Relaxed crystal structures

Re2SiP2 (P-4c2), relaxed in r2SCAN:
{"group": "P-4c2", "cell": {"a": 5.61, "c": 8.944}, "sites": [["Re", "2b", 0.5, 0.5, 0.25], ["Re", "2c", 0, 0, 0], ["Re", "4i", 0, 0.5, 0.1173], ["Si", "4e", 0.1657, 0.1657, 0.25], ["P", "8j", 0.3486, 0.2057, 0.5937]]}

Lu2NiP2 (P63/mmc), relaxed in r2SCAN:
{"group": "P6_3/mmc", "cell": {"a": 3.871, "c": 13.721}, "sites": [["Lu", "4f", "1/3", "2/3", 0.1152], ["Ni", "2b", 0, 0, 0.25], ["P", "2a", 0, 0, 0], ["P", "2d", "1/3", "2/3", 0.75]]}

Lu2NiP2 (P-4m2), relaxed in r2SCAN:
{"group": "P-4m2", "cell": {"a": 3.954, "c": 5.801}, "sites": [["Ni", "1a", 0, 0, 0], ["P", "2g", 0, 0.5, 0.2261], ["Lu", "2g", 0, 0.5, 0.7072]]}

OsAs2P2 (P21/c), relaxed in r2SCAN:
{"group": "P2_1/c", "cell": {"a": 4.922, "b": 4.905, "c": 7.192, "beta": 80.16}, "sites": [["Os", "2a", 0, 0, 0], ["P", "4e", 0.202, 0.1918, 0.2519], ["As", "4e", 0.3746, 0.6594, 0.9077]]}

ThFe2P2 (P3221), relaxed in r2SCAN:
{"group": "P3_221", "cell": {"a": 6.333, "c": 6.836}, "sites": [["Th", "3a", 0.3961, 0, "2/3"], ["Fe", "3a", 0.8655, 0, "2/3"], ["Fe", "3b", 0.4733, 0, "1/6"], ["P", "6c", 0.1226, 0.7739, 0.0384]]}

PtGe2P2 (P21/c), relaxed in r2SCAN:
{"group": "P2_1/c", "cell": {"a": 4.974, "b": 5.019, "c": 7.224, "beta": 79.17}, "sites": [["Pt", "2a", 0, 0, 0], ["P", "4e", 0.21, 0.1803, 0.2539], ["Ge", "4e", 0.3786, 0.6584, 0.9138]]}

MgIr2P2 (P3221), relaxed in PBEsol:
{"group": "P3_221", "cell": {"a": 6.362, "c": 7.206}, "sites": [["Mg", "3a", 0.3932, 0, "2/3"], ["Ir", "3a", 0.8461, 0, "2/3"], ["Ir", "3b", 0.4785, 0, "1/6"], ["P", "6c", 0.1024, 0.7633, 0.0445]]}
